Relaxed structures from a DFT study of C on O's site next to Nb on Zr's site in ZrO2 (P21/c); at a 4-fold site of O

They can include metastable forms, forms that only their symmetry keeps from distorting, and reference structures, such as a clean host or a free molecule. Many lattices were held, and may come from another functional. Learned potentials proposed many of the starting structures, and made any amorphous part.

A supercell with the defect (1 C, 1 Nb, 47 O and 23 Zr atoms, charge -1), relaxed in r2SCAN:
72
Lattice="-6.0151 5.2249 5.2704 -6.0151 -5.2249 5.2704 3.43 0 10.5114" pbc="T T T"
O -3.506 0.884 3.457
Zr -1.722 -0.214 3.76
Zr -4.665 -2.831 4.176
Zr -4.682 2.393 4.158
O -2.983 -1.704 4.452
O -1.132 1.374 5.131
O -5.785 -1.263 5.396
C -0.532 -1.175 5.421
O -5.775 3.967 5.365
O -3.921 -3.502 6.046
O -3.93 1.746 6.083
Zr -2.146 -2.346 6.357
Zr -2.183 2.83 6.362
Nb -0.004 0.169 6.705
Zr -5.1 0.225 6.811
O -3.414 -0.906 7.119
O -1.522 1.29 7.725
O -6.67 -3.88 7.778
O -6.696 1.344 7.78
O -6.215 -1.346 8.024
O -6.192 3.877 7.963
O -1.042 -1.312 8.052
O -4.331 -4.333 8.683
O -9.506 0.882 8.703
O -4.355 0.863 8.711
O 0.787 0.86 8.722
Zr -7.775 -0.215 9.011
Zr -2.643 -0.225 9.007
Zr 2.508 -0.206 8.976
Zr -5.542 -2.844 9.417
Zr -5.57 2.433 9.431
O -8.977 -1.718 9.723
O -3.825 -1.746 9.746
O -3.77 3.46 9.683
O -7.122 1.252 10.413
O -1.953 1.267 10.393
O -6.625 -1.257 10.649
O -1.5 -1.284 10.664
O -4.804 -3.57 11.324
O -4.751 1.703 11.333
O 0.365 1.735 11.338
Zr -3.075 -2.411 11.638
Zr -3.063 2.839 11.612
Zr -11.111 0.229 12.044
Zr -5.97 0.23 12.049
Zr -0.813 0.213 12.061
O -9.383 -0.863 12.34
O 0.901 -0.893 12.335
O -4.274 4.379 12.326
O -4.266 -0.914 12.362
O -2.398 -3.887 13.031
O -2.403 1.341 13.024
O -7.521 1.352 13.049
O -7.066 -1.367 13.275
O -1.928 -1.346 13.275
O -1.935 3.879 13.252
O -5.21 0.876 13.971
Zr -8.637 -0.224 14.255
Zr -3.487 -0.223 14.263
Zr -6.394 -2.859 14.673
Zr -6.406 2.394 14.689
O -4.679 -1.739 14.978
O -4.671 3.48 14.965
O -2.84 -3.949 15.658
O -7.983 1.265 15.674
O -2.823 1.273 15.659
O -7.487 -1.266 15.907
O -5.648 1.73 16.593
Zr -3.92 -2.392 16.888
Zr -3.912 2.84 16.88
Zr -6.836 0.217 17.31
O -5.111 -0.882 17.602

A supercell with the defect (1 C, 1 Nb, 47 O and 23 Zr atoms, charge -1), relaxed in HSE06:
72
Lattice="-6.0151 5.2249 5.2704 -6.0151 -5.2249 5.2704 3.43 0 10.5114" pbc="T T T"
O -3.497 0.903 3.438
Zr -1.728 -0.214 3.763
Zr -4.659 -2.834 4.179
Zr -4.681 2.393 4.157
O -2.991 -1.688 4.475
O -1.123 1.379 5.124
O -5.795 -1.264 5.405
C -0.537 -1.169 5.432
O -5.787 3.964 5.374
O -3.909 -3.522 6.028
O -3.921 1.729 6.062
Zr -2.15 -2.343 6.358
Zr -2.186 2.829 6.357
Nb -0.003 0.167 6.699
Zr -5.095 0.229 6.812
O -3.423 -0.922 7.137
O -1.509 1.286 7.713
O -6.658 -3.882 7.772
O -6.682 1.343 7.772
O -6.226 -1.345 8.032
O -6.206 3.878 7.974
O -1.055 -1.315 8.06
O -4.32 -4.316 8.664
O -9.495 0.901 8.683
O -4.34 0.882 8.688
O 0.799 0.879 8.705
Zr -7.78 -0.217 9.01
Zr -2.645 -0.226 9.004
Zr 2.502 -0.208 8.974
Zr -5.537 -2.846 9.418
Zr -5.566 2.429 9.432
O -8.989 -1.7 9.742
O -3.78 3.477 9.702
O -3.837 -1.728 9.765
O -7.108 1.256 10.404
O -1.94 1.269 10.383
O -6.639 -1.255 10.657
O -1.512 -1.284 10.673
O -4.796 -3.588 11.304
O -4.741 1.685 11.312
O 0.377 1.717 11.321
Zr -3.078 -2.409 11.637
Zr -3.069 2.844 11.608
Zr -11.106 0.228 12.046
Zr -5.966 0.231 12.049
Zr -0.809 0.215 12.064
O -4.285 4.365 12.342
O -9.395 -0.883 12.36
O -4.278 -0.933 12.382
O 0.889 -0.91 12.358
O -2.387 -3.888 13.023
O -7.51 1.348 13.041
O -2.392 1.341 13.015
O -7.079 -1.37 13.282
O -1.939 -1.345 13.284
O -1.947 3.881 13.259
O -5.199 0.893 13.951
Zr -8.639 -0.228 14.252
Zr -3.491 -0.226 14.262
Zr -6.386 -2.863 14.675
Zr -6.403 2.39 14.69
O -4.688 -1.721 15
O -4.684 3.498 14.985
O -2.826 -3.948 15.651
O -7.971 1.266 15.665
O -2.813 1.274 15.65
O -7.5 -1.266 15.914
O -5.637 1.712 16.574
Zr -3.922 -2.39 16.889
Zr -3.918 2.843 16.881
Zr -6.832 0.219 17.31
O -5.123 -0.9 17.623

A supercell with the defect (1 C, 1 Nb, 47 O and 23 Zr atoms, charge -1), relaxed in PBEsol:
72
Lattice="-6.0151 5.2249 5.2704 -6.0151 -5.2249 5.2704 3.43 0 10.5114" pbc="T T T"
O -3.498 0.89 3.45
Zr -1.717 -0.225 3.762
Zr -4.664 -2.837 4.178
Zr -4.684 2.385 4.158
O -2.989 -1.695 4.463
O -1.129 1.367 5.137
O -5.788 -1.263 5.397
C -0.529 -1.181 5.421
O -5.777 3.968 5.366
O -3.915 -3.507 6.041
O -3.925 1.743 6.076
Zr -2.14 -2.34 6.357
Zr -2.182 2.838 6.362
Nb -0.006 0.184 6.709
Zr -5.098 0.231 6.812
O -3.416 -0.909 7.124
O -1.521 1.292 7.725
O -6.669 -3.879 7.779
O -6.692 1.345 7.779
O -6.217 -1.347 8.025
O -6.195 3.877 7.964
O -1.043 -1.31 8.051
O -4.327 -4.329 8.678
O -9.499 0.89 8.695
O -4.348 0.868 8.704
O 0.789 0.864 8.706
Zr -7.773 -0.224 9.01
Zr -2.643 -0.231 9.007
Zr 2.511 -0.212 8.974
Zr -5.544 -2.852 9.416
Zr -5.577 2.426 9.432
O -8.981 -1.714 9.73
O -3.779 3.466 9.691
O -3.831 -1.743 9.751
O -7.123 1.25 10.413
O -1.951 1.267 10.393
O -6.628 -1.257 10.65
O -1.504 -1.283 10.665
O -4.8 -3.574 11.318
O -4.748 1.7 11.327
O 0.374 1.725 11.327
Zr -3.072 -2.403 11.637
Zr -3.065 2.847 11.611
Zr -11.113 0.236 12.044
Zr -5.972 0.237 12.05
Zr -0.812 0.219 12.063
O -9.39 -0.869 12.348
O 0.894 -0.903 12.346
O -4.28 4.378 12.327
O -4.272 -0.918 12.368
O -2.395 -3.886 13.03
O -2.399 1.342 13.022
O -7.518 1.353 13.05
O -7.07 -1.367 13.276
O -1.931 -1.347 13.275
O -1.939 3.88 13.254
O -5.202 0.884 13.963
Zr -8.636 -0.232 14.256
Zr -3.485 -0.23 14.262
Zr -6.397 -2.865 14.675
Zr -6.408 2.387 14.688
O -4.685 -1.734 14.984
O -4.678 3.488 14.971
O -2.837 -3.949 15.656
O -7.98 1.264 15.673
O -2.82 1.271 15.658
O -7.491 -1.266 15.908
O -5.641 1.723 16.584
Zr -3.917 -2.384 16.888
Zr -3.91 2.846 16.879
Zr -6.838 0.225 17.31
O -5.119 -0.89 17.61

A supercell with the defect (1 C, 1 Nb, 47 O and 23 Zr atoms, charge -1), relaxed in RPBE:
72
Lattice="-6.0151 5.2249 5.2704 -6.0151 -5.2249 5.2704 3.43 0 10.5114" pbc="T T T"
O -3.522 0.854 3.487
Zr -1.715 -0.219 3.761
Zr -4.667 -2.835 4.177
Zr -4.685 2.388 4.157
O -2.961 -1.733 4.42
O -1.142 1.362 5.141
O -5.772 -1.26 5.39
C -0.521 -1.178 5.412
O -5.761 3.971 5.359
O -3.937 -3.471 6.072
O -3.949 1.776 6.113
Zr -2.136 -2.341 6.353
Zr -2.183 2.833 6.363
Nb -0.009 0.172 6.707
Zr -5.104 0.229 6.813
O -3.398 -0.878 7.09
O -1.537 1.296 7.734
O -6.683 -3.876 7.785
O -6.711 1.351 7.787
O -6.202 -1.349 8.018
O -1.028 -1.313 8.041
O -6.178 3.876 7.959
O -4.345 -4.357 8.706
O -4.375 0.834 8.742
O -9.525 0.852 8.731
O 0.766 0.828 8.752
Zr -7.772 -0.219 9.01
Zr -2.642 -0.225 9.006
Zr 2.512 -0.211 8.976
Zr -5.543 -2.848 9.418
Zr -5.578 2.433 9.433
O -3.807 -1.773 9.718
O -8.958 -1.748 9.693
O -3.758 3.437 9.657
O -7.138 1.249 10.421
O -1.967 1.265 10.401
O -6.612 -1.256 10.643
O -1.487 -1.279 10.656
O -4.818 -3.544 11.35
O -4.769 1.73 11.363
O 0.346 1.766 11.368
Zr -3.07 -2.407 11.637
Zr -3.061 2.843 11.611
Zr -11.113 0.235 12.043
Zr -5.975 0.232 12.051
Zr -0.815 0.217 12.062
O -4.25 -0.888 12.334
O 0.921 -0.862 12.303
O -9.364 -0.833 12.31
O -4.261 4.402 12.3
O -2.411 -3.884 13.038
O -2.417 1.344 13.031
O -7.533 1.359 13.056
O -1.922 3.875 13.245
O -7.054 -1.37 13.268
O -1.914 -1.35 13.267
O -5.23 0.845 14.002
Zr -8.633 -0.226 14.254
Zr -3.484 -0.227 14.262
Zr -6.398 -2.861 14.674
Zr -6.409 2.392 14.69
O -4.66 -1.77 14.949
O -4.651 3.447 14.934
O -2.854 -3.954 15.664
O -7.995 1.261 15.68
O -2.836 1.268 15.667
O -7.475 -1.263 15.898
O -5.667 1.761 16.623
Zr -3.916 -2.389 16.888
Zr -3.91 2.843 16.879
Zr -6.839 0.22 17.31
O -5.092 -0.851 17.572
